Relaxed structures from a DFT study of these cases:
- tricarbonyl(trimethylenemethane)ruthenium adsorbed on a full inhibitor layer of acetylacetone (enol) (bound by Hacac → C5H7O2* + H*; 2.6 per nm²) on bare C54-TiSi2(001)
- the reaction Ru(tmm)(CO)3 → Ru(tmm)(CO)2* + CO* (Ru(tmm)(CO)3 = tricarbonyl(trimethylenemethane)ruthenium) at a full inhibitor layer of acetylacetone (enol) (bound by Hacac → C5H7O2* + H*; 2.6 per nm²) on bare C54-TiSi2(001)
- the reaction [C5H7O2]* + Ru(tmm)(CO)3 → [C5H7O2]Ru(tmm)(CO)2* + CO (Ru(tmm)(CO)3 = tricarbonyl(trimethylenemethane)ruthenium) at a full inhibitor layer of acetylacetone (enol) (bound by Hacac → C5H7O2* + H*; 2.6 per nm²) on bare C54-TiSi2(001)
- tricarbonyl(trimethylenemethane)ruthenium adsorbed on a full inhibitor layer of acetylacetone (enol) (bound by Hacac → C5H7O2* + H*; 2.6 per nm²), less one molecule per cell, on bare C54-TiSi2(001)
- the reaction Ru(tmm)(CO)3 → Ru(tmm)(CO)2* + CO* (Ru(tmm)(CO)3 = tricarbonyl(trimethylenemethane)ruthenium) at a full inhibitor layer of acetylacetone (enol) (bound by Hacac → C5H7O2* + H*; 2.6 per nm²), less one molecule per cell, on bare C54-TiSi2(001)
- the reaction [C5H7O2]* + Ru(tmm)(CO)3 → [C5H7O2]Ru(tmm)(CO)2* + CO (Ru(tmm)(CO)3 = tricarbonyl(trimethylenemethane)ruthenium) at a full inhibitor layer of acetylacetone (enol) (bound by Hacac → C5H7O2* + H*; 2.6 per nm²), less one molecule per cell, on bare C54-TiSi2(001)

They can include metastable forms and reference structures, such as a clean host or a free molecule. Learned potentials proposed many of the starting structures, and made any amorphous part.

A slab (C27H38O11RuSi64Ti32), relaxed in r2SCAN+rVV10 with the first 48 atoms held:
173
Lattice="12.5473 0 0 -1.763 12.492 0 0 0 27.5" pbc="T T F"
Si 4.962 0.254 6
Ti 2.242 0.781 6
Si 12.07 1.307 6
Si 9.447 1.816 6
Ti 6.727 2.342 6
Si 4.008 2.869 6
Si 1.384 3.377 6
Ti 11.212 3.904 6
Si 8.493 4.43 6
Si 5.869 4.939 6
Ti 3.15 5.465 6
Si 0.43 5.992 6
Si 10.354 6.5 6
Ti 7.634 7.027 6
Si 4.915 7.553 6
Si 2.292 8.062 6
Ti -0.428 8.588 6
Si 9.4 9.115 6
Si 6.776 9.623 6
Ti 4.057 10.15 6
Si 1.338 10.676 6
Si -1.286 11.184 6
Ti 8.542 11.711 6
Si 5.822 12.238 6
Ti 0 0 8.127
Si 9.828 0.527 8.127
Si 7.204 1.035 8.127
Ti 4.485 1.562 8.127
Si 1.765 2.088 8.127
Si 11.689 2.596 8.127
Ti 8.97 3.123 8.127
Si 6.25 3.65 8.127
Si 3.627 4.158 8.127
Ti 0.907 4.684 8.127
Si 10.735 5.211 8.127
Si 8.112 5.719 8.127
Ti 5.392 6.246 8.127
Si 2.673 6.773 8.127
Si 0.049 7.281 8.127
Ti 9.877 7.808 8.127
Si 7.158 8.334 8.127
Si 4.534 8.842 8.127
Ti 1.815 9.369 8.127
Si -0.905 9.896 8.127
Si 9.019 10.404 8.127
Ti 6.299 10.931 8.127
Si 3.58 11.457 8.127
Si 0.956 11.965 8.127
Si 3.61 0.453 10.231
Si 5.37 2.663 10.22
Si 0.025 3.583 10.229
Si 1.795 5.783 10.226
Ti 3.604 7.8 10.213
Si 10.783 8.902 10.226
Si 5.397 9.786 10.224
Si 0.915 1.041 10.277
Si 8.038 2.106 10.29
Ti 2.705 3.128 10.318
Si 9.886 4.151 10.307
Ti 7.186 4.69 10.263
Si 4.471 5.232 10.296
Ti 11.638 6.255 10.313
Si 8.914 6.803 10.293
Si 6.336 7.28 10.315
Si 0.879 8.328 10.265
Si 2.768 10.349 10.323
Ti 0.023 10.93 10.291
Si 9.835 11.491 10.288
Si 7.229 11.942 10.308
Ti 4.518 12.475 10.3
Ti 10.745 1.558 10.413
Ti 8.093 9.384 10.406
Si 5.754 1.514 12.236
Si -0.456 4.703 12.242
Si 5.122 10.987 12.204
Si 3.212 1.581 12.255
Si 2.132 4.63 12.257
Si 3.893 6.505 12.326
Si 11.058 7.731 12.257
Si -0.551 12.335 12.328
Si 7.774 3.382 12.358
Si 6.823 5.932 12.445
Si 3.099 8.988 12.413
Si 0.598 9.634 12.413
Ti 8.324 0.739 12.51
Ti 0.654 2.412 12.539
Ti 4.886 3.903 12.518
Ti 9.512 5.529 12.523
Ti 1.221 7.036 12.511
Ti 10.393 10.172 12.487
Ti 2.34 11.689 12.546
Si 11.121 0.175 12.61
Si 10.297 2.9 12.608
Si 8.517 8.01 12.573
Si 7.645 10.829 12.65
Ti 5.725 8.415 12.653
H 6.086 5.078 13.563
H 1.032 10.619 13.62
O 7.691 8.505 14.028
H 11.155 0.59 14.066
H 10.443 2.675 14.094
C 4.98 7.317 14.188
O 4.083 3.641 14.289
O 0.558 6.737 14.306
H 5.262 9.719 14.35
O 3.202 12.012 14.29
O 7.75 0.681 14.378
O 1.229 2.585 14.403
O 10.219 5.585 14.35
C 7.488 9.893 14.443
O 10.389 9.977 14.371
C 6.092 9.926 15.045
O 4.672 6.846 15.217
C 9.785 10.563 15.367
H 5.86 10.918 15.425
H -1.582 12.29 15.376
C 10.649 5.299 15.514
C 0.443 6.352 15.521
C 8.409 10.419 15.525
C 3.252 12.354 15.52
C 7.402 0.761 15.602
C 1.513 2.73 15.639
C 3.945 3.515 15.55
H 2.943 0.16 15.844
H 8.846 4.208 15.853
H 6.024 9.203 15.859
H 9.396 1.387 16.038
H 6.01 3.287 15.955
H 2.487 6.094 16.017
C 6.143 0.424 16.131
H 12.036 2.212 16.081
C -0.655 5.671 16.051
H 7.944 11.208 16.108
C 10.633 11.547 16.109
C 2.748 3.129 16.171
O 7.59 6.508 16.196
H 5.379 4.888 16.305
H 1.867 7.707 16.31
H 1.75 11.046 16.265
C 2.005 12.109 16.314
C 5.155 3.821 16.378
C 9.74 4.497 16.402
C 1.621 6.646 16.392
C 8.125 7.479 16.511
H -1.023 11.068 16.517
C 8.454 1.242 16.565
C 0.419 2.396 16.617
H 10.262 3.607 16.757
H 10.083 12.036 16.909
H 8.149 2.188 17.02
H -0.543 5.408 17.095
H 6.043 0.609 17.193
H 0.686 1.498 17.181
C 10.672 8.677 17.244
H 2.782 3.127 17.254
H 0.282 3.205 17.335
H 9.448 5.08 17.278
O -0.73 8.541 17.321
Ru 8.831 9.019 17.337
H 8.591 0.526 17.381
H 5.028 3.543 17.423
H 1.443 6.392 17.435
H 2.098 12.417 17.354
H 6.476 10.573 17.962
C 6.864 9.616 18.292
H 6.141 8.811 18.356
H 8.621 11.593 18.615
C 8.974 10.613 18.92
C 8.001 9.593 19.151
C 8.542 8.286 19.389
H 7.858 7.449 19.474
H 9.894 10.601 19.493
H 9.463 8.2 19.953

A slab (C26H38O10RuSi64Ti32), relaxed in r2SCAN+rVV10 with the first 48 atoms held:
171
Lattice="12.5473 0 0 -1.763 12.492 0 0 0 27.5" pbc="T T F"
Si 4.962 0.254 6
Ti 2.242 0.781 6
Si 12.07 1.307 6
Si 9.447 1.816 6
Ti 6.727 2.342 6
Si 4.008 2.869 6
Si 1.384 3.377 6
Ti 11.212 3.904 6
Si 8.493 4.43 6
Si 5.869 4.939 6
Ti 3.15 5.465 6
Si 0.43 5.992 6
Si 10.354 6.5 6
Ti 7.634 7.027 6
Si 4.915 7.553 6
Si 2.292 8.062 6
Ti -0.428 8.588 6
Si 9.4 9.115 6
Si 6.776 9.623 6
Ti 4.057 10.15 6
Si 1.338 10.676 6
Si -1.286 11.184 6
Ti 8.542 11.711 6
Si 5.822 12.238 6
Ti 0 0 8.127
Si 9.828 0.527 8.127
Si 7.204 1.035 8.127
Ti 4.485 1.562 8.127
Si 1.765 2.088 8.127
Si 11.689 2.596 8.127
Ti 8.97 3.123 8.127
Si 6.25 3.65 8.127
Si 3.627 4.158 8.127
Ti 0.907 4.684 8.127
Si 10.735 5.211 8.127
Si 8.112 5.719 8.127
Ti 5.392 6.246 8.127
Si 2.673 6.773 8.127
Si 0.049 7.281 8.127
Ti 9.877 7.808 8.127
Si 7.158 8.334 8.127
Si 4.534 8.842 8.127
Ti 1.815 9.369 8.127
Si -0.905 9.896 8.127
Si 9.019 10.404 8.127
Ti 6.299 10.931 8.127
Si 3.58 11.457 8.127
Si 0.956 11.965 8.127
Si 3.608 0.454 10.228
Si 5.367 2.682 10.228
Si 0.024 3.595 10.227
Si 1.797 5.788 10.216
Ti 3.605 7.8 10.202
Si 10.786 8.893 10.239
Si 5.404 9.818 10.205
Ti 6.273 0.001 10.29
Si 0.918 1.034 10.27
Si 8.044 2.088 10.273
Ti 2.709 3.133 10.319
Si 9.892 4.153 10.326
Ti 7.193 4.683 10.272
Si 4.459 5.258 10.345
Ti 11.647 6.254 10.323
Si 8.947 6.778 10.326
Si 6.344 7.265 10.273
Si 0.873 8.333 10.255
Si 2.751 10.359 10.31
Ti 0.023 10.931 10.28
Si 9.834 11.483 10.296
Si 7.231 11.939 10.305
Ti 10.748 1.552 10.413
Ti 8.084 9.36 10.437
Si 5.767 1.532 12.243
Si 5.065 11.002 12.179
Si 3.212 1.578 12.253
Si 7.848 3.346 12.329
Si -0.386 4.726 12.252
Si 2.2 4.675 12.251
Si 11.066 7.732 12.288
Si -0.545 12.326 12.32
Si 6.702 5.968 12.396
Si 4.019 6.644 12.429
Si 3.158 9.008 12.376
Si 0.589 9.645 12.401
Ti 8.328 0.743 12.514
Ti 0.648 2.404 12.5
Ti 1.292 7.074 12.478
Ti 5.82 8.54 12.473
Ti 10.383 10.171 12.513
Ti 2.339 11.69 12.534
Si 11.117 0.16 12.602
Si 10.36 2.892 12.605
Ti 4.84 3.887 12.553
Ti 9.573 5.513 12.601
Si 8.475 7.947 12.62
Si 7.592 10.778 12.61
H 6.045 5.058 13.524
H 1.044 10.608 13.613
H 11.177 0.509 14.072
H 10.496 2.628 14.082
O 7.586 8.455 14.155
O 4.04 3.578 14.342
O 0.728 6.852 14.298
O 3.196 12.013 14.288
O 7.763 0.635 14.392
O 1.157 2.516 14.369
O 10.492 5.468 14.436
C 7.333 9.905 14.414
O 10.211 10.111 14.358
H 5.214 9.198 14.46
H 5.438 10.917 14.752
C 5.895 9.948 14.911
O 7.676 4.469 15.287
C 0.81 6.259 15.428
C 9.552 10.564 15.404
C 11.064 5.116 15.523
C 7.635 5.61 15.484
H 2.921 6.151 15.533
C 8.205 10.487 15.46
C 3.281 12.258 15.539
C 7.435 0.661 15.625
C 1.444 2.518 15.607
C 3.864 3.341 15.583
H 2.983 0.034 15.951
H 12.001 1.847 16.022
H 9.716 3.53 15.958
C -0.184 5.45 15.961
H 5.86 9.713 15.974
H -1.403 11.787 16.038
H 9.465 1.088 16.117
C 6.189 0.28 16.16
C 2.673 2.889 16.165
H 5.846 2.892 16.171
C 2.091 6.478 16.169
H 1.798 10.889 16.212
H 5.419 4.578 16.307
Ru 7.587 7.29 16.285
H 2.232 7.55 16.332
H 7.718 10.908 16.331
C 2.058 11.944 16.347
C 9.435 7.614 16.419
C 5.044 3.57 16.47
C 10.265 4.297 16.495
C 10.419 11.105 16.487
C 8.48 1.166 16.578
C 0.381 2.043 16.557
O 10.537 7.831 16.675
H 4.823 8.089 16.748
H 8.284 2.22 16.798
H 0.061 5.049 16.935
H 9.536 4.938 16.997
H 10.982 10.292 16.954
H 0.71 1.128 17.053
H 2.128 5.952 17.12
H 4.951 6.297 17.065
C 5.443 7.259 17.064
H 6.111 0.4 17.233
H 2.716 2.781 17.242
H 9.839 11.626 17.249
H 0.212 2.782 17.341
H 10.897 3.844 17.253
H 2.182 12.161 17.406
H 8.461 0.622 17.524
H 4.813 3.42 17.524
H 6.561 9.638 17.773
C 6.474 7.49 18.025
C 7.129 8.748 18.01
H 6.959 5.372 18.177
C 7.367 6.377 18.214
H 7.987 8.898 18.655
H 8.215 6.505 18.878

A slab (C22H30O9RuSi64Ti32), relaxed in r2SCAN+rVV10 with the first 48 atoms held:
158
Lattice="12.5473 0 0 -1.763 12.492 0 0 0 27.5" pbc="T T F"
Si 4.962 0.254 6
Ti 2.242 0.781 6
Si 12.07 1.307 6
Si 9.447 1.816 6
Ti 6.727 2.342 6
Si 4.008 2.869 6
Si 1.384 3.377 6
Ti 11.212 3.904 6
Si 8.493 4.43 6
Si 5.869 4.939 6
Ti 3.15 5.465 6
Si 0.43 5.992 6
Si 10.354 6.5 6
Ti 7.634 7.027 6
Si 4.915 7.553 6
Si 2.292 8.062 6
Ti -0.428 8.588 6
Si 9.4 9.115 6
Si 6.776 9.623 6
Ti 4.057 10.15 6
Si 1.338 10.676 6
Si -1.286 11.184 6
Ti 8.542 11.711 6
Si 5.822 12.238 6
Ti 0 0 8.127
Si 9.828 0.527 8.127
Si 7.204 1.035 8.127
Ti 4.485 1.562 8.127
Si 1.765 2.088 8.127
Si 11.689 2.596 8.127
Ti 8.97 3.123 8.127
Si 6.25 3.65 8.127
Si 3.627 4.158 8.127
Ti 0.907 4.684 8.127
Si 10.735 5.211 8.127
Si 8.112 5.719 8.127
Ti 5.392 6.246 8.127
Si 2.673 6.773 8.127
Si 0.049 7.281 8.127
Ti 9.877 7.808 8.127
Si 7.158 8.334 8.127
Si 4.534 8.842 8.127
Ti 1.815 9.369 8.127
Si -0.905 9.896 8.127
Si 9.019 10.404 8.127
Ti 6.299 10.931 8.127
Si 3.58 11.457 8.127
Si 0.956 11.965 8.127
Si 3.627 0.46 10.232
Si 0.983 1.031 10.248
Si 5.358 2.67 10.213
Si 0.027 3.606 10.239
Ti 7.153 4.699 10.242
Si 1.778 5.803 10.204
Ti 3.595 7.803 10.21
Si 10.78 8.914 10.249
Si 5.391 9.814 10.233
Si 8.066 2.11 10.291
Ti 2.707 3.138 10.299
Si 9.904 4.155 10.293
Si 4.436 5.261 10.329
Ti 11.629 6.271 10.342
Si 8.905 6.782 10.313
Si 6.334 7.277 10.293
Si 0.877 8.337 10.272
Si 2.774 10.35 10.313
Ti 0.048 10.929 10.272
Si 9.842 11.451 10.321
Si 7.244 11.917 10.316
Ti 4.539 12.47 10.333
Ti 10.768 1.548 10.409
Ti 8.091 9.383 10.383
H 11.805 1.35 11.987
Si 5.753 1.517 12.236
Si 3.277 1.631 12.249
Si 2.235 4.7 12.218
Si 7.587 3.386 12.343
Si -0.389 4.733 12.265
Si 11.087 7.785 12.302
Si 5.119 10.94 12.29
Si -0.383 12.339 12.305
Si 10.034 2.992 12.435
Si 6.786 5.936 12.412
Si 3.974 6.587 12.419
Si 3.111 8.994 12.393
Si 0.58 9.646 12.405
Ti 8.357 0.768 12.523
Ti 0.761 2.443 12.498
Ti 4.914 3.929 12.528
Ti 9.501 5.497 12.549
Ti 1.252 7.044 12.513
Ti 5.763 8.466 12.544
Ti 10.35 10.189 12.534
Ti 2.334 11.695 12.538
Si 8.54 7.998 12.551
Si 10.939 0.037 12.657
Si 7.614 10.66 12.724
H 6.152 5.071 13.593
H 1.042 10.627 13.614
C 7.582 8.598 14.098
H -1.232 10.93 14.102
O 4.036 3.773 14.306
O 0.507 6.85 14.308
O 3.116 12.093 14.316
O 7.634 0.748 14.358
O 1.276 2.761 14.372
O 10.172 5.793 14.374
O 6.428 8.078 14.389
C 11.296 0.501 14.498
H 12.168 1.164 14.527
H 10.463 1.061 14.931
C 10.568 10.641 14.888
Ru 8.367 10.102 15.204
C 4.79 0.306 15.376
H 2.75 0.858 15.352
C 7.145 1.247 15.43
C 3.698 4.232 15.446
C 9.824 11.807 15.369
H 8.598 2.78 15.512
C 1.327 3.335 15.518
C 0.198 7.052 15.531
H 4.902 5.978 15.579
C 10.393 6.045 15.604
H 11.111 10.069 15.638
H 11.771 3.541 15.714
C 6.635 10.517 15.756
C 5.844 1.06 15.908
H 1.433 8.734 15.907
C 3.443 0.345 16.029
C 2.438 4.012 16.031
C 11.538 6.672 16.13
H 1.303 11.818 16.149
C 8.084 2.114 16.211
H 5.67 4.524 16.186
C 4.719 5.065 16.158
H 8.344 5.849 16.156
H 2.193 7.195 16.25
O 5.587 10.756 16.166
C 0.073 3.244 16.337
C 1.252 7.745 16.341
C 9.328 5.576 16.549
H -0.096 2.203 16.632
H 9.37 4.484 16.589
H 8.845 1.49 16.687
C 8.693 9.003 16.711
C 9.313 11.755 16.658
H 5.615 1.586 16.826
H 10.419 0.051 17.006
H 3.451 0.86 16.987
H 7.579 2.694 16.981
H 2.3 4.444 17.014
H 0.111 3.869 17.226
H 4.416 5.334 17.168
H 11.482 6.869 17.192
H 0.983 7.85 17.39
H 9.771 11.141 17.422
H 9.448 5.97 17.553
O 8.756 8.361 17.667

A slab (C22H30O9RuSi64Ti32), relaxed in r2SCAN+rVV10 with the first 48 atoms held:
158
Lattice="12.5473 0 0 -1.763 12.492 0 0 0 27.5" pbc="T T F"
Si 4.962 0.254 6
Ti 2.242 0.781 6
Si 12.07 1.307 6
Si 9.447 1.816 6
Ti 6.727 2.342 6
Si 4.008 2.869 6
Si 1.384 3.377 6
Ti 11.212 3.904 6
Si 8.493 4.43 6
Si 5.869 4.939 6
Ti 3.15 5.465 6
Si 0.43 5.992 6
Si 10.354 6.5 6
Ti 7.634 7.027 6
Si 4.915 7.553 6
Si 2.292 8.062 6
Ti -0.428 8.588 6
Si 9.4 9.115 6
Si 6.776 9.623 6
Ti 4.057 10.15 6
Si 1.338 10.676 6
Si -1.286 11.184 6
Ti 8.542 11.711 6
Si 5.822 12.238 6
Ti 0 0 8.127
Si 9.828 0.527 8.127
Si 7.204 1.035 8.127
Ti 4.485 1.562 8.127
Si 1.765 2.088 8.127
Si 11.689 2.596 8.127
Ti 8.97 3.123 8.127
Si 6.25 3.65 8.127
Si 3.627 4.158 8.127
Ti 0.907 4.684 8.127
Si 10.735 5.211 8.127
Si 8.112 5.719 8.127
Ti 5.392 6.246 8.127
Si 2.673 6.773 8.127
Si 0.049 7.281 8.127
Ti 9.877 7.808 8.127
Si 7.158 8.334 8.127
Si 4.534 8.842 8.127
Ti 1.815 9.369 8.127
Si -0.905 9.896 8.127
Si 9.019 10.404 8.127
Ti 6.299 10.931 8.127
Si 3.58 11.457 8.127
Si 0.956 11.965 8.127
Si 3.627 0.46 10.232
Si 0.983 1.031 10.248
Si 5.36 2.67 10.213
Si 0.027 3.606 10.238
Ti 7.153 4.699 10.242
Si 1.779 5.803 10.204
Ti 3.595 7.802 10.209
Si 10.78 8.915 10.25
Si 5.391 9.813 10.233
Si 8.065 2.108 10.288
Ti 2.708 3.138 10.3
Si 9.903 4.154 10.295
Si 4.437 5.26 10.327
Ti 11.629 6.272 10.343
Si 8.906 6.781 10.314
Si 6.336 7.276 10.292
Si 0.876 8.338 10.271
Si 2.774 10.35 10.312
Ti 0.047 10.93 10.271
Si 9.842 11.451 10.322
Si 7.243 11.918 10.317
Ti 4.539 12.469 10.333
Ti 10.768 1.549 10.408
Ti 8.089 9.384 10.385
H 11.801 1.358 11.989
Si 5.749 1.515 12.235
Si 3.275 1.629 12.249
Si 2.236 4.701 12.217
Si 7.589 3.385 12.337
Si -0.385 4.733 12.265
Si 11.084 7.786 12.304
Si 5.118 10.936 12.289
Si -0.387 12.336 12.305
Si 10.038 2.992 12.435
Si 6.787 5.936 12.413
Si 3.977 6.582 12.415
Si 3.11 8.994 12.391
Si 0.578 9.648 12.405
Ti 8.355 0.774 12.528
Ti 0.759 2.442 12.496
Ti 4.913 3.926 12.528
Ti 1.253 7.046 12.51
Ti 5.76 8.463 12.543
Ti 10.349 10.19 12.538
Ti 2.332 11.695 12.536
Ti 9.503 5.496 12.553
Si 8.537 7.997 12.551
Si 10.941 0.038 12.655
Si 7.612 10.666 12.725
H 6.157 5.067 13.594
H 1.041 10.628 13.614
C 7.576 8.594 14.097
H -1.241 10.935 14.115
O 4.04 3.767 14.311
O 0.507 6.854 14.304
O 3.121 12.089 14.317
O 7.639 0.753 14.364
O 1.279 2.757 14.37
O 10.169 5.787 14.382
O 6.423 8.073 14.387
C 11.293 0.505 14.496
H 12.173 1.159 14.528
H 10.463 1.076 14.921
C 10.557 10.647 14.899
Ru 8.355 10.104 15.2
C 4.792 0.302 15.376
H 2.758 0.874 15.358
C 7.137 1.27 15.423
H 8.377 2.974 15.448
C 3.695 4.237 15.445
C 9.807 11.812 15.372
C 1.319 3.35 15.506
C 0.188 7.092 15.518
H 4.909 5.975 15.574
C 10.398 6.049 15.609
H 11.763 3.559 15.667
H 11.094 10.076 15.652
C 6.618 10.513 15.743
H 1.411 8.793 15.824
C 5.841 1.065 15.906
C 3.444 0.341 16.027
C 2.428 4.03 16.02
C 11.533 6.706 16.122
O 5.568 10.75 16.148
H 1.294 11.815 16.125
C 8.043 2.208 16.157
H 5.659 4.521 16.202
C 4.714 5.069 16.16
H 8.361 5.777 16.177
C 0.056 3.277 16.311
H 2.169 7.281 16.27
C 1.224 7.83 16.311
H 8.937 1.676 16.493
H -0.118 2.243 16.626
H 9.45 4.47 16.637
C 9.357 5.557 16.57
C 8.669 8.998 16.705
C 9.277 11.761 16.654
H 5.605 1.598 16.818
H 10.373 0.054 16.99
H 3.453 0.837 16.995
H 7.565 2.68 17.014
H 2.282 4.477 16.995
H 0.08 3.922 17.186
H 4.402 5.35 17.164
H 11.472 6.922 17.181
H 0.933 7.994 17.346
H 9.728 11.153 17.426
H 9.466 5.98 17.564
O 8.712 8.345 17.654

A slab (C22H30O9RuSi64Ti32), relaxed in r2SCAN+rVV10 with the first 48 atoms held:
158
Lattice="12.5473 0 0 -1.763 12.492 0 0 0 27.5" pbc="T T F"
Si 4.962 0.254 6
Ti 2.242 0.781 6
Si 12.07 1.307 6
Si 9.447 1.816 6
Ti 6.727 2.342 6
Si 4.008 2.869 6
Si 1.384 3.377 6
Ti 11.212 3.904 6
Si 8.493 4.43 6
Si 5.869 4.939 6
Ti 3.15 5.465 6
Si 0.43 5.992 6
Si 10.354 6.5 6
Ti 7.634 7.027 6
Si 4.915 7.553 6
Si 2.292 8.062 6
Ti -0.428 8.588 6
Si 9.4 9.115 6
Si 6.776 9.623 6
Ti 4.057 10.15 6
Si 1.338 10.676 6
Si -1.286 11.184 6
Ti 8.542 11.711 6
Si 5.822 12.238 6
Ti 0 0 8.127
Si 9.828 0.527 8.127
Si 7.204 1.035 8.127
Ti 4.485 1.562 8.127
Si 1.765 2.088 8.127
Si 11.689 2.596 8.127
Ti 8.97 3.123 8.127
Si 6.25 3.65 8.127
Si 3.627 4.158 8.127
Ti 0.907 4.684 8.127
Si 10.735 5.211 8.127
Si 8.112 5.719 8.127
Ti 5.392 6.246 8.127
Si 2.673 6.773 8.127
Si 0.049 7.281 8.127
Ti 9.877 7.808 8.127
Si 7.158 8.334 8.127
Si 4.534 8.842 8.127
Ti 1.815 9.369 8.127
Si -0.905 9.896 8.127
Si 9.019 10.404 8.127
Ti 6.299 10.931 8.127
Si 3.58 11.457 8.127
Si 0.956 11.965 8.127
Si 3.619 0.437 10.242
Si 1.009 1.033 10.248
Si 5.36 2.661 10.226
Si 0.022 3.616 10.23
Si 1.798 5.787 10.213
Ti 3.622 7.789 10.209
Si 10.782 8.904 10.237
Si 5.405 9.806 10.222
Si 8.058 2.113 10.281
Ti 2.701 3.12 10.319
Si 9.884 4.184 10.282
Ti 7.161 4.697 10.262
Si 4.448 5.248 10.329
Ti 11.645 6.26 10.332
Si 8.915 6.804 10.32
Si 6.348 7.282 10.281
Si 0.894 8.315 10.256
Si 2.774 10.322 10.332
Ti 0.031 10.93 10.306
Si 9.826 11.455 10.298
Si 7.228 11.918 10.297
Ti 4.531 12.46 10.337
Ti 10.751 1.573 10.362
Ti 8.091 9.383 10.36
H 11.867 1.295 11.844
Si 5.753 1.51 12.25
Si 2.233 4.676 12.233
Si 3.254 1.589 12.282
Si 7.597 3.359 12.345
Si -0.402 4.732 12.261
Si 11.129 7.772 12.276
Si 5.13 10.931 12.276
Si 10.068 3.014 12.405
Si 6.759 5.91 12.447
Si 4.022 6.573 12.418
Si 3.169 8.935 12.421
Si 0.681 9.596 12.36
Si -0.367 12.259 12.44
Si 10.866 0.071 12.499
Ti 8.356 0.757 12.492
Ti 0.719 2.441 12.498
Ti 4.909 3.91 12.54
Ti 9.5 5.55 12.538
Ti 1.274 7.034 12.517
Ti 5.872 8.487 12.506
Ti 10.384 10.192 12.483
Ti 2.397 11.702 12.55
Si 8.605 8.189 12.662
Si 7.646 10.633 12.668
H 6.183 5.011 13.635
H 1.215 10.549 13.558
C 7.312 8.764 14.153
C -0.979 11.514 14.236
C 11.278 0.521 14.327
O 7.737 0.703 14.347
O 4.038 3.716 14.301
O 10.214 5.803 14.331
O 0.557 6.788 14.312
O 3.166 12.098 14.344
H 11.859 1.449 14.384
O 1.249 2.664 14.378
H -0.737 10.453 14.429
O 6.197 8.296 14.517
H -0.157 12.029 14.745
H 10.35 0.689 14.875
C 10.283 11.884 14.908
Ru 8.655 9.914 14.989
C 4.945 0.199 15.474
C 7.324 1.093 15.492
C 3.733 4.049 15.495
C 1.367 3.116 15.574
C 10.446 5.925 15.58
C 0.313 6.766 15.568
H 2.944 0.84 15.723
H 8.925 2.472 15.685
H 4.973 5.757 15.747
C 6.043 0.882 16.011
H 11.831 3.315 15.951
C 7.291 10.663 16.031
C 2.499 3.756 16.096
C 3.658 0.19 16.243
H 5.719 4.245 16.228
H 8.42 6.146 16.18
C -0.889 6.35 16.151
H 2.341 6.694 16.2
H 1.646 8.301 16.176
C 10.053 11.418 16.191
C 8.336 1.816 16.33
H 9.037 4.508 16.277
C 4.78 4.805 16.255
H 1.483 11.671 16.255
C 1.434 7.258 16.433
C 9.307 8.883 16.43
C 0.17 2.917 16.457
C 9.294 5.553 16.465
H -0.002 1.847 16.614
H 10.818 10.834 16.688
O 6.411 10.984 16.702
H 9.021 1.09 16.777
H 9.368 11.948 16.841
H 5.881 1.297 16.998
H 7.877 2.389 17.134
H 2.401 4.08 17.124
H 11.64 6.409 17.231
H 3.773 0.556 17.261
H 4.494 4.998 17.288
H 0.282 3.407 17.422
O 9.562 8.361 17.431
H 9.501 5.701 17.521
H 1.213 7.184 17.496
